Relaxed structures: P63/mmc Nb2AlC(0001) on Ibam SiSe2(100)

13 cells of Nb2AlC(0001) on 2 of SiSe2(100), with [2-750] along [01-1]; the film is strained by +4.8% and −0.3% in the plane and −1.9% along its normal. The learned potential PET-MAD placed the film on the substrate, for up to three pairs of terminations. DFT then relaxed up to 6 Å on each side of the interface, with the rest of the substrate held and the rest of the film rigid, and the same atoms of each slab alone.

The interface (26 Al, 26 C, 52 Nb, 48 Se and 24 Si atoms), relaxed in r2SCAN+rVV10:
176
Lattice="5.8508 9.6415 0 -5.8508 9.6415 0 0 0 44.8" pbc="T T F"
Se 0.01 3.614 7.112
Se -2.918 6.03 7.13
Se 2.932 6.03 7.13
Se 0.01 13.256 7.112
Si -1.452 4.814 8.384
Si 1.473 4.811 8.386
Si -1.452 14.456 8.384
Si 1.473 14.452 8.386
Se 0.011 6.028 9.644
Se -2.913 13.224 9.631
Se 2.938 13.224 9.631
Se 0.011 15.669 9.644
Se -0.002 1.191 10.182
Se -2.926 8.455 10.179
Se 2.924 8.455 10.179
Se -0.002 10.833 10.182
Si -4.389 9.642 11.465
Si -1.464 9.641 11.466
Si 1.462 9.642 11.465
Si 4.387 9.641 11.466
Se 0 8.445 12.742
Se -2.925 10.838 12.742
Se 2.925 10.838 12.742
Se 0 18.087 12.742
Se 0 3.625 13.181
Se -2.925 6.017 13.181
Se 2.925 6.017 13.181
Se 0 13.266 13.181
Si -1.463 4.821 14.463
Si 1.463 4.821 14.463
Si -1.463 14.462 14.463
Si 1.463 14.462 14.463
Se 0 6.017 15.746
Se -2.925 13.266 15.746
Se 2.925 13.266 15.746
Se 0 15.659 15.746
Se 0 1.196 16.185
Se -2.925 8.445 16.185
Se 2.925 8.445 16.185
Se 0 10.838 16.185
Si -4.388 9.642 17.467
Si -1.463 9.642 17.467
Si 1.463 9.642 17.467
Si 4.388 9.642 17.467
Se 0 8.445 18.75
Se -2.925 10.838 18.75
Se 2.925 10.838 18.75
Se 0 18.087 18.75
Se 0 3.625 19.189
Se -2.925 6.017 19.189
Se 2.925 6.017 19.189
Se 0 13.266 19.189
Si 1.473 14.454 20.449
Si -1.481 4.802 20.464
Si 1.445 4.849 20.48
Si -1.448 14.489 20.466
Se 0.042 15.755 21.629
Se -0.054 6.041 21.727
Se 2.91 13.251 21.752
Se -2.919 13.357 21.793
Se 1.957 9.155 22.546
Se -4.534 9.953 22.52
Se -1.227 10.469 22.729
Si 0.302 9.64 24.17
Si -3.002 10.612 24.254
Se -0.432 2.604 24.484
Si -5.614 9.935 24.505
Se -3.193 7.575 24.631
Si 2.795 9.429 24.63
Se 0.355 13.227 24.59
Se -0.79 16.627 24.645
Se 1.776 6.109 24.671
Nb -4.292 11.265 26.432
Nb 3.31 7.512 26.494
Nb -2.034 9.014 26.517
Nb 4.24 10.498 26.453
Nb -1.116 11.97 26.481
Nb 1.945 12.713 26.547
Nb -0.27 14.929 26.513
Nb 0.66 17.885 26.46
Nb -0.753 3.821 26.633
Nb 2.436 4.543 26.569
Nb -2.898 6.007 26.592
Nb 0.169 6.751 26.581
Nb 1.104 9.733 26.556
C 1.511 7.994 27.735
C 4.698 8.778 27.681
C -3.843 9.512 27.671
C -0.7 10.243 27.726
C 2.454 10.972 27.737
C -2.915 12.43 27.717
C -2.07 15.394 27.711
C 1.125 16.134 27.698
C -0.246 2.069 27.751
C -2.527 4.246 27.799
C 0.667 5.038 27.752
C -1.647 7.263 27.754
C 0.211 13.15 27.763
Nb 1.132 3.285 28.944
Nb -3.419 7.759 28.945
Nb 2.923 9.225 28.928
Nb -5.633 9.957 28.913
Nb -2.519 10.716 28.929
Nb -1.584 13.672 28.938
Nb -0.691 16.65 28.903
Nb -1.153 5.53 28.983
Nb 2.01 6.269 28.962
Nb -0.271 8.503 28.959
Nb 0.646 11.427 28.973
Nb 3.805 12.168 28.971
Nb 1.548 14.417 28.965
Al -0.673 3.755 31.159
Al 2.478 4.497 31.159
Al -2.923 5.98 31.159
Al 0.227 6.722 31.159
Al 3.378 7.463 31.159
Al -2.023 8.947 31.159
Al 1.128 9.688 31.159
Al 4.278 10.43 31.159
Al -4.273 11.172 31.159
Al -1.123 11.913 31.159
Al 2.028 12.655 31.159
Al -0.222 14.88 31.159
Al 0.678 17.847 31.159
Nb 1.118 3.277 33.353
Nb -1.133 5.502 33.353
Nb 2.018 6.244 33.353
Nb -3.383 7.727 33.353
Nb -0.233 8.469 33.353
Nb 2.918 9.211 33.353
Nb -5.633 9.952 33.353
Nb -2.483 10.694 33.353
Nb 0.668 11.436 33.353
Nb 3.818 12.177 33.353
Nb -1.583 13.661 33.353
Nb 1.568 14.402 33.353
Nb -0.683 16.627 33.353
C -0.238 2.047 34.566
C -2.488 4.272 34.566
C 0.662 5.014 34.566
C -1.588 7.239 34.566
C 1.562 7.981 34.566
C 4.713 8.722 34.566
C -3.839 9.464 34.566
C -0.688 10.206 34.566
C 2.462 10.947 34.566
C -2.938 12.431 34.566
C 0.212 13.172 34.566
C -2.038 15.397 34.566
C 1.112 16.139 34.566
Nb -0.691 3.785 35.782
Nb 2.459 4.526 35.782
Nb -2.941 6.01 35.782
Nb 0.209 6.751 35.782
Nb 3.359 7.493 35.782
Nb -2.041 8.976 35.782
Nb 1.109 9.718 35.782
Nb 4.26 10.46 35.782
Nb -4.292 11.201 35.782
Nb -1.141 11.943 35.782
Nb 2.009 12.684 35.782
Nb -0.241 14.91 35.782
Nb 0.659 17.876 35.782
Al 0.204 0.339 37.96
Al 1.104 3.306 37.96
Al -1.146 5.531 37.96
Al 2.004 6.273 37.96
Al -3.397 7.756 37.96
Al -0.246 8.498 37.96
Al 2.904 9.239 37.96
Al -2.496 10.723 37.96
Al 0.654 11.464 37.96
Al 3.804 12.206 37.96
Al -1.596 13.689 37.96
Al 1.554 14.431 37.96
Al -0.696 16.656 37.96

The strained slab of P63/mmc Nb2AlC(0001) alone (26 Al, 26 C and 52 Nb atoms), relaxed in r2SCAN+rVV10:
104
Lattice="5.8508 9.6415 0 -5.8508 9.6415 0 0 0 25.6" pbc="T T F"
Nb -0.822 4.3 7.088
Nb 2.328 5.042 7.088
Nb -3.072 6.525 7.088
Nb 0.078 7.266 7.088
Nb 3.228 8.008 7.088
Nb -2.172 9.491 7.088
Nb 0.978 10.233 7.088
Nb 4.129 10.975 7.088
Nb -4.423 11.716 7.088
Nb -1.272 12.458 7.088
Nb 1.878 13.2 7.088
Nb -0.372 15.425 7.088
Nb 0.528 18.391 7.088
C -0.364 2.549 8.217
C -2.615 4.774 8.217
C 0.536 5.516 8.217
C 3.686 6.257 8.217
C -1.714 7.741 8.217
C 1.436 8.482 8.217
C 4.586 9.224 8.217
C -3.965 9.966 8.217
C -0.814 10.707 8.217
C 2.336 11.449 8.217
C -3.065 12.932 8.217
C 0.086 13.674 8.217
C 0.986 16.64 8.217
Nb 0.09 0.802 9.455
Nb 0.99 3.769 9.455
Nb -1.26 5.994 9.455
Nb 1.891 6.735 9.455
Nb -3.51 8.219 9.455
Nb -0.36 8.96 9.455
Nb 2.791 9.702 9.455
Nb -2.61 11.185 9.455
Nb 0.54 11.927 9.455
Nb 3.691 12.669 9.455
Nb -1.71 14.152 9.455
Nb 1.441 14.894 9.455
Nb -0.81 17.119 9.455
Al -0.79 4.243 11.677
Al 2.361 4.985 11.677
Al -3.04 6.468 11.677
Al 0.11 7.21 11.677
Al 3.261 7.952 11.677
Al -2.14 9.435 11.677
Al 1.01 10.177 11.677
Al 4.161 10.918 11.677
Al -4.39 11.66 11.677
Al -1.24 12.402 11.677
Al 1.911 13.143 11.677
Al -0.34 15.368 11.677
Al 0.56 18.335 11.677
Nb 0.1 0.799 13.872
Nb 1 3.765 13.872
Nb -1.25 5.99 13.872
Nb 1.901 6.732 13.872
Nb -3.5 8.215 13.872
Nb -0.35 8.957 13.872
Nb 2.801 9.699 13.872
Nb -2.6 11.182 13.872
Nb 0.55 11.924 13.872
Nb 3.701 12.665 13.872
Nb -1.7 14.149 13.872
Nb 1.45 14.89 13.872
Nb -0.8 17.115 13.872
C -0.355 2.535 15.085
C -2.606 4.76 15.085
C 0.545 5.502 15.085
C 3.695 6.244 15.085
C -1.706 7.727 15.085
C 1.445 8.469 15.085
C 4.595 9.21 15.085
C -3.956 9.952 15.085
C -0.805 10.694 15.085
C 2.345 11.435 15.085
C -3.056 12.919 15.085
C 0.095 13.66 15.085
C 0.995 16.627 15.085
Nb -0.808 4.273 16.3
Nb 2.342 5.014 16.3
Nb -3.059 6.498 16.3
Nb 0.092 7.239 16.3
Nb 3.242 7.981 16.3
Nb -2.158 9.464 16.3
Nb 0.992 10.206 16.3
Nb 4.142 10.948 16.3
Nb -4.409 11.689 16.3
Nb -1.258 12.431 16.3
Nb 1.892 13.173 16.3
Nb -0.358 15.398 16.3
Nb 0.542 18.364 16.3
Al 0.087 0.828 18.479
Al 0.987 3.794 18.479
Al -1.264 6.019 18.479
Al 1.887 6.761 18.479
Al -3.514 8.244 18.479
Al -0.363 8.986 18.479
Al 2.787 9.727 18.479
Al -2.614 11.211 18.479
Al 0.537 11.952 18.479
Al 3.687 12.694 18.479
Al -1.714 14.177 18.479
Al 1.437 14.919 18.479
Al -0.814 17.144 18.479
